Relaxed point defects in Ca2In2O5 (Pnma)

Each is one defect in a periodic cell, named by the atoms that it adds and removes. Nearby atoms may have rearranged, and its site needn't be the most stable one. Unless it was free, the lattice is the bulk crystal's, which may come from another functional.

In in place of one O atom (Ca32In33O79, charge +3), relaxed in r2SCAN:
144
Lattice="11.6937 0 0 5.8468 0 -11.6139 0 15.0496 0" pbc="T T T"
Ca 9.004 1.513 -11.606
Ca 9.006 6.007 -11.603
In 11.665 7.533 -11.582
In 11.667 15.04 -11.582
Ca 15.024 1.662 -11.52
Ca 15.023 5.86 -11.521
In 11.259 11.286 -11.358
In 17.061 11.288 -11.344
O 5.593 2.089 -10.992
O 5.592 5.436 -10.998
O 9.212 11.285 -10.877
O 15.008 11.286 -10.916
O 11.242 2.293 -10.849
O 11.244 5.223 -10.85
O 9.89 7.915 -10.465
O 15.8 14.594 -10.451
O 9.89 14.657 -10.468
O 15.8 7.975 -10.448
In 10.101 3.756 -9.762
O 7.021 7.918 -9.838
O 12.832 7.945 -9.838
O 12.836 14.626 -9.84
O 7.024 14.659 -9.84
O 6.279 11.287 -9.415
O 12.102 11.285 -9.408
O 14.376 2.085 -9.345
O 8.548 2.324 -9.257
O 8.553 5.201 -9.273
O 14.376 5.438 -9.345
In 14.152 11.288 -8.965
In 8.329 11.283 -8.941
Ca 6.066 1.541 -8.836
Ca 6.048 5.99 -8.84
In 8.766 0.014 -8.677
Ca 12.147 1.59 -8.681
Ca 12.142 5.931 -8.682
In 8.762 7.505 -8.675
In 14.62 7.566 -8.701
In 14.626 15.007 -8.701
Ca 5.5 9.232 -8.606
Ca 11.311 9.212 -8.601
Ca 5.506 13.345 -8.604
Ca 11.314 13.359 -8.602
In 15.083 3.761 -8.434
O 11.402 3.761 -8.09
O 14.941 9.645 -8.068
O 14.945 12.929 -8.067
O 5.536 3.764 -8.016
O 9.05 9.607 -8.039
O 9.056 12.959 -8.043
In 8.009 3.779 -7.812
O 4.645 0.412 -7.518
O 10.514 0.421 -7.545
O 4.634 7.113 -7.513
O 10.508 7.098 -7.541
O 13.431 0.44 -6.968
O 7.558 0.571 -6.977
O 7.544 6.912 -6.992
O 13.426 7.081 -6.967
O 14.249 3.762 -6.482
O 12.023 9.648 -6.463
O 12.026 12.925 -6.464
O 6.185 9.622 -6.447
O 6.183 12.942 -6.445
In 12.158 3.763 -6.098
In 6.108 3.76 -5.873
Ca 8.416 9.24 -5.857
Ca 14.287 9.212 -5.903
Ca 8.416 13.343 -5.865
Ca 14.287 13.357 -5.903
In 5.841 7.528 -5.791
In 11.709 7.577 -5.798
In 5.84 15.035 -5.789
In 11.71 14.997 -5.799
Ca 9.193 1.531 -5.675
Ca 3.203 1.623 -5.656
Ca 3.201 5.899 -5.656
Ca 9.19 5.997 -5.667
In 5.421 11.282 -5.535
In 11.277 11.288 -5.52
O 11.408 2.099 -5.197
O 11.405 5.425 -5.194
O 5.419 2.061 -5.084
O 5.414 5.456 -5.079
O 3.367 11.285 -5.099
O 9.217 11.289 -5.068
O 9.936 7.976 -4.653
O 9.938 14.601 -4.652
O 4.111 8.02 -4.624
O 4.109 14.552 -4.626
O 12.875 7.992 -4.059
O 12.875 14.582 -4.06
O 7.028 7.969 -4.043
O 7.023 14.599 -4.036
O 8.448 2.125 -3.591
O 8.449 5.399 -3.583
O 6.293 11.283 -3.592
O 12.128 11.288 -3.578
O 2.606 2.1 -3.471
O 2.604 5.423 -3.47
In 2.495 11.285 -3.158
In 8.345 11.29 -3.119
Ca 6.19 1.625 -2.967
Ca 12.042 1.647 -3.007
Ca 6.192 5.894 -2.965
Ca 12.04 5.877 -3.005
In 8.753 0.009 -2.876
In 8.752 7.517 -2.874
In 2.926 7.562 -2.902
In 2.925 15.01 -2.903
Ca 5.495 9.211 -2.807
Ca 11.343 9.194 -2.796
Ca 5.492 13.356 -2.807
Ca 11.344 13.382 -2.795
In 9.25 3.759 -2.669
In 3.388 3.762 -2.591
O 5.474 3.76 -2.227
O 11.309 3.761 -2.208
O 3.258 9.643 -2.222
O 9.072 9.61 -2.227
O 3.255 12.929 -2.224
O 9.075 12.967 -2.224
O 4.623 0.507 -1.676
O 10.481 0.475 -1.743
O 4.626 7.015 -1.677
O 10.483 7.055 -1.745
O 1.686 0.375 -1.198
O 1.689 7.148 -1.195
O 7.536 0.552 -1.116
O 7.538 6.978 -1.115
O 8.424 3.761 -0.696
O 2.604 3.76 -0.571
O 6.153 9.609 -0.63
O 11.997 9.644 -0.631
O 11.998 12.931 -0.63
O 6.153 12.962 -0.631
In 6.401 3.757 -0.358
In 0.481 3.761 -0.262
Ca 2.552 9.243 -0.079
Ca 8.404 9.187 -0.07
Ca 2.552 13.327 -0.08
Ca 8.403 13.385 -0.069
In 11.675 7.564 -0.017
In 11.674 15.011 -0.015

In in place of one O atom (Ca32In33O79, charge +5), loosely relaxed in r2SCAN:
144
Lattice="11.6937 0 0 5.8468 0 -11.6139 0 15.0496 0" pbc="T T T"
Ca 15.001 1.608 -11.562
Ca 15.002 5.913 -11.563
In 11.689 14.977 -11.551
Ca 9.016 1.507 -11.518
Ca 9.016 6.018 -11.519
In 11.691 7.595 -11.55
In 17.106 11.288 -11.366
In 11.295 11.286 -11.32
O 5.57 2.093 -10.984
O 5.571 5.43 -10.986
O 11.194 2.298 -10.863
O 11.195 5.231 -10.865
O 9.24 11.287 -10.888
O 15.061 11.286 -10.901
O 15.81 7.986 -10.465
O 15.808 14.585 -10.467
O 9.962 8.023 -10.423
O 9.961 14.553 -10.424
O 7.057 7.911 -9.867
O 12.893 8.016 -9.858
O 12.891 14.558 -9.858
O 7.058 14.661 -9.868
O 14.205 2.033 -9.47
In 9.883 3.762 -9.503
O 14.204 5.49 -9.472
O 6.317 11.288 -9.433
O 12.181 11.286 -9.391
O 8.589 2.156 -9.294
O 8.59 5.368 -9.296
In 8.369 11.287 -8.95
In 14.237 11.285 -8.943
Ca 12.057 1.544 -8.766
Ca 6.304 1.704 -8.817
In 14.899 3.762 -8.761
Ca 6.304 5.818 -8.819
Ca 12.057 5.98 -8.765
In 8.798 7.53 -8.695
In 14.675 7.528 -8.71
Ca 5.563 9.212 -8.666
Ca 5.562 13.364 -8.664
In 8.798 15.044 -8.695
In 14.673 15.043 -8.712
Ca 11.355 9.24 -8.593
Ca 11.356 13.333 -8.593
O 5.287 3.76 -8.339
O 11.509 3.763 -8.082
O 15.02 9.615 -8.053
O 15.017 12.956 -8.054
O 9.087 9.625 -8.03
O 9.089 12.948 -8.03
O 10.52 0.405 -7.509
O 4.639 0.678 -7.467
O 4.636 6.832 -7.462
O 10.52 7.119 -7.51
O 13.418 0.402 -7.013
O 13.417 7.127 -7.014
O 7.604 0.498 -6.939
O 7.603 7.022 -6.939
O 14.481 3.764 -6.543
O 6.164 9.594 -6.474
O 6.165 12.976 -6.474
In 4.963 3.772 -6.366
O 12.053 9.662 -6.436
O 12.054 12.914 -6.435
In 12.239 3.76 -6.121
Ca 8.417 9.218 -5.893
Ca 14.309 9.254 -5.909
Ca 14.311 13.322 -5.909
Ca 8.417 13.353 -5.893
In 5.864 0.004 -5.834
Ca 9.267 1.544 -5.827
Ca 9.27 5.977 -5.828
In 5.862 7.516 -5.833
In 11.72 7.604 -5.806
In 11.721 14.971 -5.806
Ca 3.103 1.462 -5.638
Ca 3.092 6.067 -5.633
In 5.444 11.286 -5.596
In 11.255 11.288 -5.522
O 11.505 2.104 -5.202
O 11.512 5.421 -5.205
O 5.649 2.293 -5.095
O 5.648 5.237 -5.087
O 3.399 11.288 -5.082
O 9.208 11.286 -5.089
O 9.911 7.895 -4.668
O 9.912 14.676 -4.667
O 4.141 7.928 -4.623
O 4.142 14.649 -4.623
In 6.899 3.762 -4.161
O 12.906 7.974 -4.082
O 12.906 14.599 -4.081
O 6.971 7.95 -4.01
O 6.972 14.622 -4.01
O 8.38 2.315 -3.692
O 8.387 5.203 -3.696
O 6.334 11.286 -3.657
O 12.09 11.287 -3.568
O 2.727 2.084 -3.468
O 2.728 5.441 -3.463
In 2.446 11.288 -3.17
In 8.375 11.286 -3.138
Ca 12.118 1.641 -2.994
Ca 12.117 5.883 -2.993
Ca 5.999 1.343 -2.864
Ca 5.997 6.181 -2.861
In 8.736 7.549 -2.901
In 2.91 7.611 -2.864
In 2.91 14.966 -2.865
In 8.737 15.022 -2.9
Ca 11.356 9.178 -2.79
Ca 5.478 9.323 -2.804
Ca 5.478 13.25 -2.805
Ca 11.357 13.395 -2.791
In 3.393 3.761 -2.548
In 9.428 3.758 -2.55
O 5.617 3.762 -2.337
O 11.435 3.761 -2.213
O 9.096 9.603 -2.244
O 3.238 9.666 -2.242
O 3.238 12.91 -2.243
O 9.097 12.968 -2.243
O 10.438 0.562 -1.784
O 10.439 6.963 -1.783
O 4.551 0.37 -1.582
O 4.551 7.16 -1.581
O 1.658 0.427 -1.216
O 7.489 0.565 -1.189
O 7.489 6.954 -1.19
O 1.658 7.1 -1.215
O 8.436 3.76 -0.691
O 6.196 9.646 -0.662
O 6.193 12.927 -0.663
O 2.617 3.762 -0.578
O 12.001 9.616 -0.642
O 12.002 12.959 -0.643
In 6.388 3.763 -0.271
In 0.518 3.76 -0.209
Ca 2.573 9.241 -0.068
Ca 8.426 9.232 -0.062
Ca 2.573 13.333 -0.068
Ca 8.423 13.339 -0.063
In 11.681 7.53 -0.006
In 11.681 15.044 -0.006

In in place of one O atom (Ca32In33O79, charge +2, atomic moments summing to 0.6 μB), loosely relaxed in r2SCAN:
144
Lattice="11.6937 0 0 5.8468 0 -11.6139 0 15.0496 0" pbc="T T T"
Ca 9 1.521 -11.59
Ca 9 6.001 -11.589
In 11.665 7.536 -11.593
In 17.526 7.556 -11.611
In 11.665 15.035 -11.593
In 17.526 15.016 -11.611
Ca 15.029 1.657 -11.526
Ca 15.029 5.865 -11.525
In 11.256 11.286 -11.363
In 17.059 11.286 -11.327
O 5.597 2.086 -10.992
O 5.596 5.437 -10.991
O 11.23 2.286 -10.869
O 11.23 5.236 -10.869
O 9.209 11.286 -10.875
O 15.004 11.286 -10.914
O 9.9 7.919 -10.463
O 15.792 7.994 -10.467
O 15.792 14.578 -10.467
O 9.9 14.652 -10.464
In 10.116 3.761 -9.753
O 7.033 7.885 -9.835
O 12.836 7.988 -9.848
O 12.835 14.585 -9.848
O 7.032 14.686 -9.835
O 14.309 2.056 -9.391
O 14.308 5.467 -9.39
O 6.268 11.286 -9.397
O 12.111 11.286 -9.414
O 8.567 2.312 -9.252
O 8.568 5.21 -9.249
In 14.163 11.286 -8.958
In 8.319 11.287 -8.94
Ca 6.119 1.666 -8.805
Ca 6.121 5.855 -8.804
In 8.767 0.036 -8.672
Ca 12.134 1.544 -8.713
Ca 12.134 5.978 -8.712
In 8.768 7.488 -8.672
In 14.636 7.56 -8.712
In 14.636 15.012 -8.713
Ca 5.521 9.186 -8.602
Ca 11.305 9.224 -8.6
Ca 11.305 13.349 -8.6
Ca 5.52 13.385 -8.603
In 14.912 3.761 -8.452
O 11.597 3.761 -8.221
O 5.272 3.76 -8.064
O 14.956 9.641 -8.066
O 14.956 12.932 -8.066
O 9.045 9.61 -8.047
O 9.045 12.963 -8.046
O 4.672 0.428 -7.559
In 8.401 3.759 -7.587
O 4.672 7.093 -7.559
O 10.519 0.405 -7.534
O 10.519 7.119 -7.534
O 13.438 0.426 -6.971
O 7.58 0.559 -6.952
O 7.581 6.968 -6.95
O 13.439 7.097 -6.971
O 14.151 3.761 -6.47
O 12.025 9.655 -6.461
O 12.025 12.917 -6.461
O 6.171 9.613 -6.438
O 6.172 12.96 -6.439
In 12.053 3.761 -6.15
In 6.068 3.762 -6.042
Ca 8.402 9.217 -5.869
Ca 14.29 9.208 -5.908
Ca 8.402 13.354 -5.868
Ca 14.289 13.365 -5.908
In 5.827 0.027 -5.796
In 5.827 7.496 -5.795
In 11.713 7.581 -5.793
In 11.714 14.991 -5.793
Ca 3.182 1.663 -5.662
Ca 3.182 5.859 -5.662
Ca 9.189 1.503 -5.613
Ca 9.189 6.018 -5.614
In 5.416 11.287 -5.552
In 11.266 11.286 -5.511
O 11.409 2.08 -5.184
O 11.409 5.442 -5.185
O 5.386 2.092 -5.099
O 5.385 5.432 -5.098
O 3.361 11.287 -5.102
O 9.203 11.286 -5.078
O 4.105 8.019 -4.63
O 9.948 8.004 -4.631
O 4.105 14.555 -4.631
O 9.948 14.567 -4.631
O 12.877 7.998 -4.054
O 12.878 14.575 -4.055
O 7.024 7.954 -4.041
O 7.024 14.618 -4.043
O 6.286 11.287 -3.603
O 12.122 11.286 -3.57
O 2.602 2.099 -3.465
O 8.463 2.108 -3.541
O 2.602 5.424 -3.464
O 8.463 5.413 -3.542
In 2.493 11.286 -3.159
In 8.338 11.285 -3.129
Ca 12.044 1.648 -3
Ca 6.186 1.651 -2.999
Ca 6.186 5.871 -2.998
Ca 12.044 5.874 -3
In 8.75 7.53 -2.859
In 2.928 7.556 -2.903
In 2.929 15.016 -2.904
In 8.75 15.041 -2.859
Ca 5.491 9.206 -2.826
Ca 11.346 9.189 -2.779
Ca 5.491 13.366 -2.826
Ca 11.347 13.383 -2.78
In 9.255 3.761 -2.655
In 3.393 3.762 -2.594
O 5.472 3.761 -2.213
O 11.311 3.761 -2.201
O 3.256 9.643 -2.224
O 9.072 9.619 -2.217
O 3.255 12.93 -2.225
O 9.072 12.952 -2.218
O 4.633 0.509 -1.689
O 10.493 0.459 -1.741
O 4.632 7.013 -1.689
O 10.493 7.063 -1.74
O 1.694 0.371 -1.191
O 1.694 7.151 -1.19
O 7.543 0.534 -1.107
O 7.543 6.988 -1.107
O 8.425 3.761 -0.684
O 2.594 3.761 -0.582
O 0.311 9.644 -0.613
O 6.142 9.614 -0.648
O 0.31 12.928 -0.613
O 6.142 12.958 -0.649
In 0.482 3.761 -0.255
In 6.403 3.761 -0.346
Ca 2.557 9.238 -0.078
Ca 8.39 9.195 -0.062
Ca 2.557 13.335 -0.079
Ca 8.389 13.377 -0.063

In in place of one O atom (Ca32In33O79, charge +4, atomic moments summing to 0.6 μB), loosely relaxed in r2SCAN:
144
Lattice="11.6937 0 0 5.8468 0 -11.6139 0 15.0496 0" pbc="T T T"
In 17.526 7.527 -11.611
In 11.683 7.591 -11.582
In 11.683 14.983 -11.581
In 17.527 15.046 -11.61
Ca 9.023 1.526 -11.523
Ca 15.004 1.61 -11.542
Ca 15.004 5.913 -11.543
Ca 9.023 5.998 -11.523
In 11.275 11.287 -11.356
In 17.093 11.286 -11.35
O 5.571 2.092 -10.963
O 5.569 5.431 -10.963
O 9.226 11.287 -10.889
O 15.043 11.287 -10.916
O 11.166 2.298 -10.803
O 11.166 5.225 -10.803
O 15.8 7.992 -10.472
O 15.8 14.581 -10.471
O 9.956 8.019 -10.445
O 9.956 14.555 -10.444
O 7.054 7.923 -9.864
O 12.877 8.01 -9.869
O 12.877 14.564 -9.868
O 7.055 14.65 -9.864
O 14.205 2.02 -9.452
In 9.874 3.762 -9.466
O 14.205 5.505 -9.452
O 6.299 11.287 -9.415
O 12.161 11.287 -9.42
O 8.583 2.15 -9.295
O 8.583 5.374 -9.296
In 14.215 11.286 -8.961
In 8.351 11.287 -8.948
Ca 12.058 1.539 -8.762
Ca 6.31 1.724 -8.794
In 14.866 3.762 -8.762
Ca 6.309 5.8 -8.795
Ca 12.058 5.985 -8.763
In 8.793 7.529 -8.702
In 14.661 7.548 -8.715
In 8.794 15.044 -8.701
In 14.662 15.026 -8.715
Ca 5.55 9.187 -8.636
Ca 11.346 9.243 -8.605
Ca 11.347 13.33 -8.605
Ca 5.55 13.386 -8.635
O 5.241 3.762 -8.297
O 11.521 3.762 -8.073
O 15 9.63 -8.058
O 15 12.943 -8.058
O 9.082 9.624 -8.035
O 9.083 12.949 -8.034
O 10.526 0.391 -7.512
O 4.666 0.601 -7.51
O 4.666 6.923 -7.511
O 10.526 7.133 -7.513
O 13.432 0.379 -7.005
O 13.432 7.145 -7.006
O 7.613 0.498 -6.933
O 7.612 7.026 -6.934
O 14.444 3.762 -6.541
O 6.167 9.593 -6.452
O 6.167 12.98 -6.452
O 12.052 9.672 -6.445
O 12.052 12.902 -6.444
In 4.892 3.762 -6.317
In 12.235 3.762 -6.111
Ca 8.412 9.209 -5.885
Ca 14.308 9.267 -5.908
Ca 14.308 13.306 -5.907
Ca 8.412 13.364 -5.885
In 5.86 0.026 -5.82
Ca 9.301 1.543 -5.848
Ca 9.301 5.98 -5.849
In 5.859 7.497 -5.82
In 11.734 7.619 -5.804
In 11.735 14.955 -5.803
Ca 3.083 1.44 -5.6
Ca 3.082 6.084 -5.6
In 5.454 11.286 -5.575
In 11.251 11.287 -5.508
O 11.526 2.088 -5.211
O 11.525 5.436 -5.212
O 5.582 2.268 -5.086
O 5.583 5.256 -5.086
O 3.408 11.287 -5.067
O 9.203 11.287 -5.087
In 7.267 3.762 -4.801
O 9.938 7.912 -4.662
O 9.938 14.661 -4.661
O 4.134 7.953 -4.631
O 4.134 14.62 -4.63
O 12.928 7.966 -4.081
O 12.928 14.607 -4.08
O 6.996 7.916 -4.023
O 6.996 14.657 -4.023
O 8.375 2.291 -3.658
O 8.375 5.232 -3.659
O 6.325 11.287 -3.632
O 12.116 11.286 -3.565
O 2.684 2.103 -3.462
O 2.684 5.421 -3.463
In 2.478 11.286 -3.145
In 8.367 11.286 -3.131
Ca 12.098 1.658 -2.993
Ca 12.098 5.865 -2.993
Ca 6.095 1.524 -2.883
Ca 6.095 5.999 -2.883
In 8.748 7.538 -2.898
In 2.932 7.577 -2.854
In 2.932 14.997 -2.854
In 8.749 15.035 -2.897
Ca 11.366 9.173 -2.789
Ca 5.492 9.258 -2.829
Ca 5.492 13.315 -2.828
Ca 11.367 13.4 -2.788
In 3.42 3.762 -2.537
In 9.326 3.762 -2.5
O 5.542 3.762 -2.239
O 11.357 3.762 -2.194
O 3.252 9.645 -2.226
O 9.1 9.601 -2.25
O 3.252 12.928 -2.225
O 9.101 12.972 -2.249
O 10.458 0.547 -1.775
O 10.458 6.976 -1.775
O 4.609 0.445 -1.635
O 4.609 7.078 -1.636
O 1.674 0.41 -1.197
O 7.526 0.549 -1.168
O 7.525 6.973 -1.169
O 1.674 7.112 -1.198
O 6.188 9.641 -0.678
O 6.188 12.933 -0.677
O 2.581 3.762 -0.575
O 8.389 3.762 -0.624
O 11.991 9.62 -0.635
O 11.991 12.953 -0.635
In 6.32 3.762 -0.253
In 0.49 3.762 -0.216
Ca 2.551 9.24 -0.061
Ca 8.42 9.223 -0.073
Ca 2.551 13.333 -0.061
Ca 8.42 13.351 -0.072

In in place of one Ca atom (Ca31In33O80, charge +1), loosely relaxed in r2SCAN:
144
Lattice="11.6937 0 0 5.8468 0 -11.6139 0 15.0496 0" pbc="T T T"
In 11.676 0.002 -11.611
In 5.852 7.512 -11.608
In 17.526 15.032 -11.612
Ca 9.111 1.662 -11.532
Ca 14.971 1.651 -11.536
Ca 9.137 5.859 -11.523
Ca 14.972 5.857 -11.517
In 11.257 11.266 -11.354
In 17.093 11.271 -11.359
O 11.351 2.102 -10.952
O 11.384 5.414 -10.954
O 5.525 5.403 -10.933
O 9.196 11.293 -10.918
O 15.038 11.289 -10.914
O 5.556 2.084 -10.815
O 9.954 7.984 -10.471
O 15.801 7.979 -10.465
O 9.893 14.613 -10.481
O 15.769 14.568 -10.488
O 7.027 7.966 -9.85
O 12.88 7.964 -9.858
O 12.839 14.589 -9.854
O 6.936 14.742 -9.765
O 8.333 2.138 -9.357
O 14.291 2.094 -9.384
O 8.457 5.418 -9.368
O 6.276 11.297 -9.413
O 12.123 11.288 -9.407
O 14.334 5.396 -9.349
In 8.335 11.28 -8.973
In 14.184 11.288 -8.963
In 6.247 1.612 -8.792
Ca 12.057 1.67 -8.799
Ca 6.227 5.851 -8.792
Ca 12.069 5.855 -8.8
In 8.783 0.011 -8.709
In 14.608 0.001 -8.735
In 8.786 7.527 -8.712
In 14.631 7.513 -8.711
Ca 5.499 9.182 -8.624
Ca 11.358 9.177 -8.615
Ca 5.468 13.359 -8.635
Ca 11.327 13.368 -8.616
In 15.097 3.725 -8.476
In 9.207 3.773 -8.449
O 5.512 3.596 -8.07
O 9.104 9.639 -8.057
O 14.944 9.63 -8.064
O 9.037 12.975 -8.062
O 14.936 12.963 -8.055
O 11.263 3.753 -8.02
O 4.733 0.56 -7.669
O 10.502 0.48 -7.563
O 4.684 7.043 -7.567
O 10.532 7.063 -7.564
O 13.462 0.442 -6.961
O 7.503 0.65 -7.046
O 7.607 7.074 -6.959
O 13.453 7.063 -6.954
O 8.372 3.773 -6.499
O 14.213 3.755 -6.537
O 6.166 9.64 -6.463
O 12.023 9.627 -6.455
O 11.982 12.948 -6.457
O 6.155 12.99 -6.472
In 6.323 3.724 -6.063
In 12.15 3.777 -6.08
Ca 8.418 9.185 -5.899
Ca 14.275 9.172 -5.905
Ca 8.411 13.359 -5.872
Ca 14.237 13.373 -5.894
In 5.836 0.034 -5.817
In 11.697 0.005 -5.812
In 5.856 7.519 -5.814
In 11.705 7.519 -5.802
Ca 3.259 1.682 -5.701
Ca 9.151 1.687 -5.708
Ca 3.289 5.852 -5.72
Ca 9.134 5.87 -5.706
In 5.412 11.304 -5.565
In 11.254 11.273 -5.546
O 11.406 2.111 -5.17
O 5.551 5.393 -5.196
O 5.509 2.108 -5.14
O 11.388 5.413 -5.148
O 3.354 11.284 -5.128
O 9.191 11.294 -5.109
O 4.109 7.959 -4.664
O 9.953 7.982 -4.659
O 4.079 14.618 -4.707
O 9.928 14.623 -4.682
O 7.029 7.973 -4.056
O 7.029 14.602 -4.086
O 12.877 7.977 -4.045
O 12.855 14.598 -4.048
O 8.457 2.112 -3.554
O 2.612 5.408 -3.558
O 6.279 11.299 -3.618
O 12.116 11.289 -3.599
O 2.601 2.107 -3.54
O 8.458 5.413 -3.55
In 2.488 11.264 -3.185
In 8.335 11.276 -3.155
Ca 6.202 1.672 -2.982
Ca 12.046 1.674 -3
Ca 12.055 5.843 -2.981
Ca 6.2 5.854 -3.012
In 2.919 0.004 -2.921
In 8.771 0.009 -2.909
In 2.93 7.513 -2.905
In 8.776 7.519 -2.901
Ca 5.5 9.184 -2.82
Ca 11.346 9.174 -2.808
Ca 5.499 13.388 -2.821
Ca 11.348 13.378 -2.801
In 3.365 3.764 -2.631
In 9.212 3.766 -2.628
O 3.249 9.624 -2.258
O 3.239 12.942 -2.302
O 9.087 12.953 -2.266
O 5.422 3.758 -2.194
O 9.096 9.627 -2.248
O 11.266 3.737 -2.141
O 4.657 0.451 -1.762
O 4.677 7.056 -1.759
O 10.524 7.055 -1.751
O 10.512 0.485 -1.737
O 7.58 0.451 -1.154
O 1.737 0.435 -1.134
O 1.751 7.057 -1.144
O 7.602 7.063 -1.148
O 8.347 3.748 -0.684
O 2.491 3.751 -0.684
O 6.172 9.623 -0.658
O 12.017 9.623 -0.648
O 0.333 12.945 -0.62
O 6.127 12.946 -0.647
In 0.448 3.745 -0.201
In 6.288 3.757 -0.247
Ca 2.604 13.361 -0.16
Ca 2.575 9.18 -0.1
Ca 8.419 9.177 -0.089
Ca 8.387 13.366 -0.106
In 5.855 7.515 -0.003
